Computed properties of ZrTiFe2 (P4/mmm)

This crystal was derived from ZrTaRu2 (P4/mmm; itself a constructed crystal) by replacing Ru by Fe, then replacing Ta by Ti.

How was it computed?
The geometry is from r2SCAN (our DFT code, 500 eV cutoff) under symmetry constraints. Values from the hybrid HSE06 (our DFT code) and PBEsol (our DFT code) follow a separate relaxation.

Computing times, on virtual CPUs of a shared Intel Xeon server
Method | k-points | One run
r2SCAN (our DFT code) | 11×11×6 | 76 s on 1 CPU
r2SCAN (VASP) | 11×11×6 | not given
PBEsol (our DFT code) | 11×11×6 | 41 s on 1 CPU
rSCAN (VASP) | 11×11×6 | not given
rMS-RPBEl (VASP) | 11×11×6 | not given
HSE06 (our DFT code) | 9×9×5 | 93 s on 2 CPUs
RPA@PBEsol (VASP) | n/a | not given
PBEsol+DMFT (w2dynamics) | 18×18×10 | not given
One run is the wall time to compute the 4-atom cell from scratch, at fixed geometry with those k-points, plus any analysis of its bands, orbitals and charges, which differs between methods. The RPA's time for a cell covers about twenty starts of its program, on the primitive cell and several k-meshes, which count as one run. DMFT's k-points and times are for primitive cells, which can have fewer atoms, and one run covers its bands and all the iterations of its loop.

The properties listed below are for a state with no moment on Fe. HSE06 tends to make a metal's bands too wide and its moments too large, so a GGA is often nearer to measurement. The density of states is a broadened average over interpolated bands, and can be 20% or more from the value at the Fermi level itself.

What does the calculation predict?
Formation energy (eV/atom): r2SCAN gives −0.064, HSE06 gives 0.152, PBEsol gives −0.312
Volume per atom (Å³): r2SCAN gives 14.21, HSE06 gives 14.19, PBEsol gives 13.83
Bulk modulus (GPa): PBEsol gives 188
Density of states at E_F (states/eV per atom): r2SCAN gives 0.25, HSE06 gives 0.16, PBEsol gives 0.46
Shear modulus (GPa): PBEsol gives 75
Debye temperature from elasticity (K): PBEsol gives 438

It has no band gap in r2SCAN. It has none in HSE06 either. Dynamical mean-field theory (PBEsol+DMFT in w2dynamics; U = 6.6 eV and J = 0.82 eV on Fe d; U = 3.7 eV and J = 0.57 eV on Ti d) describes the paramagnet at 600 K. Such results depend on U and J. The paramagnet is a Fermi liquid. It has a mass enhancement of 1.4 and no large unscreened d moment.

What is known of its stability?
At 0 K, r2SCAN finds no imaginary vibration at the zone centre. The RPA's numerical error is about 5 meV per atom in a crystal with a clear gap and 15 in one without (40 in a magnetic metal), or at times three times that, so it doesn't resolve smaller differences. Its formation energies count from magnetic elements whose own energies can be 0.1 to 0.2 eV per atom off. In RPA@PBEsol (VASP), at the r2SCAN geometry and so with some strain energy, this crystal's formation energy from the elements is −0.229 eV/atom.

Where are the atoms?
data_ZrTiFe2
_symmetry_space_group_name_H-M 'P4/mmm'
_symmetry_Int_Tables_number 123
_cell_length_a 3.048
_cell_length_b 3.048
_cell_length_c 6.115
_cell_angle_alpha 90
_cell_angle_beta 90
_cell_angle_gamma 90
loop_
_atom_site_label
_atom_site_fract_x
_atom_site_fract_y
_atom_site_fract_z
Zr1 0 0 0
Fe1 0.5 0.5 0.2665
Ti1 0 0 0.5